Relaxed structures: Zn0.75Cd0.1875Mg0.0625S0.125Se0.875/MgS on GaAs(001)

Each layer is strained to the substrate's lattice, and an alloy is one quasirandom cell.

Bulk Zn0.75Cd0.1875Mg0.0625S0.125Se0.875, strained in its (001) plane (3 Cd, 1 Mg, 2 S, 14 Se and 12 Zn atoms), relaxed in r2SCAN+rVV10:
32
Lattice="7.9917 0 0 0 7.9917 0 0 0 11.5998" pbc="T T T"
Zn 4.021 3.971 0.72
Cd 7.958 4.004 0.691
Zn 0.039 0.026 0.751
Zn 3.958 0.025 0.767
S 1.99 0.112 2.045
Se 5.999 7.99 2.146
Se 2.089 3.865 2.191
Se 5.9 3.977 2.298
Cd 2.027 6.084 3.548
Zn 1.955 1.868 3.592
Zn 5.967 6.035 3.615
Zn 6.032 1.926 3.658
S 0.014 1.866 4.95
Se 3.976 1.914 5.01
Se 4.085 6.042 5.142
Se 7.906 6.094 5.07
Zn 4.014 0.024 6.537
Zn 7.977 0.079 6.486
Cd 7.983 3.895 6.487
Mg 3.998 3.942 6.551
Se 1.999 0.027 7.928
Se 5.997 0.039 7.955
Se 2.031 4.005 8.123
Se 5.956 3.998 8.144
Zn 2.028 1.962 9.441
Zn 2.025 6.071 9.431
Zn 5.969 6.075 9.445
Zn 5.97 1.96 9.461
Se 0.003 1.883 10.79
Se 0.008 6.136 10.804
Se 4.002 1.975 10.897
Se 3.991 6.019 10.925

A superlattice of the two layers (5 Cd, 25 Mg, 28 S, 20 Se and 18 Zn atoms), relaxed in r2SCAN:
96
Lattice="7.9917 0 0 0 7.9917 0 0 0 34.3158" pbc="T T T"
Zn 0.035 0.026 0.703
Zn 3.963 0.031 0.723
Zn 4.022 3.963 0.715
Cd 7.958 3.985 0.679
S 1.991 0.115 2.009
Se 6 0.003 2.118
Se 2.086 3.862 2.18
Se 5.904 3.972 2.286
Cd 2.025 6.093 3.527
Zn 1.96 1.861 3.578
Zn 6.033 1.92 3.645
Zn 5.969 6.04 3.591
S 0.017 1.867 4.944
Se 3.978 1.919 5.009
Se 4.085 6.05 5.125
Se 7.905 6.097 5.057
Zn 4.014 0.026 6.544
Zn 7.975 0.08 6.489
Cd 7.99 3.9 6.488
Mg 4.004 3.956 6.544
Se 1.998 0.028 7.935
Se 5.996 0.04 7.96
Se 2.04 4.007 8.129
Se 5.956 4.006 8.147
Zn 2.024 6.072 9.449
Zn 2.026 1.964 9.459
Zn 5.968 1.964 9.466
Zn 5.968 6.079 9.464
Se 7.991 1.881 10.806
Se 0.007 6.152 10.823
Se 4.003 1.969 10.914
Se 3.989 6.034 10.945
Zn 4.018 3.975 12.321
Cd 7.955 4.01 12.295
Zn 0.035 0.034 12.389
Zn 3.953 0.032 12.411
S 1.98 0.125 13.704
Se 6 0.012 13.803
Se 2.087 3.882 13.791
Se 5.893 3.99 13.893
Zn 1.939 1.917 15.231
Zn 5.967 6.021 15.247
Cd 2.012 6.075 15.191
Zn 6.026 1.972 15.293
S 0.005 1.975 16.604
Se 3.967 1.955 16.647
Se 7.895 6 16.729
Se 4.082 6.013 16.779
Mg 7.984 3.897 18.141
Mg 7.973 0.083 18.171
Mg 3.998 3.948 18.226
Mg 4.007 0.028 18.287
S 1.964 0.014 19.617
S 6.022 0.028 19.65
S 1.972 3.966 19.594
S 6.015 3.95 19.61
Mg 1.989 1.996 21.042
Mg 1.98 5.98 20.996
Mg 6.011 5.975 20.998
Mg 6.001 2 21.071
S 3.988 1.993 22.446
S 0.001 5.984 22.428
S 3.994 5.985 22.397
S 0.008 1.994 22.464
Mg 0.004 3.999 23.849
Mg 3.995 4.002 23.836
Mg 0.003 7.976 23.847
Mg 3.995 7.972 23.834
S 2.001 3.995 25.248
S 5.994 3.994 25.244
S 5.993 7.983 25.249
S 2.002 7.982 25.253
Mg 1.996 1.997 26.656
Mg 6.001 1.996 26.654
Mg 1.996 5.985 26.66
Mg 6.002 5.985 26.658
S 0.003 2 28.077
S 3.999 2.009 28.055
S 0.003 5.984 28.073
S 3.999 5.975 28.051
Mg 3.996 7.985 29.428
Mg 0.003 3.996 29.499
Mg 4.001 3.996 29.482
Mg 0.008 7.984 29.481
S 5.971 7.974 30.845
S 2.01 4 30.904
S 5.99 4.009 30.909
S 2.03 7.982 30.859
Mg 2.032 1.977 32.278
Mg 5.973 1.967 32.254
Mg 2.035 6.01 32.302
Mg 5.964 6.022 32.311
S 7.987 1.877 33.593
S 0.008 6.122 33.642
S 4.017 1.995 33.713
S 3.994 5.991 33.782
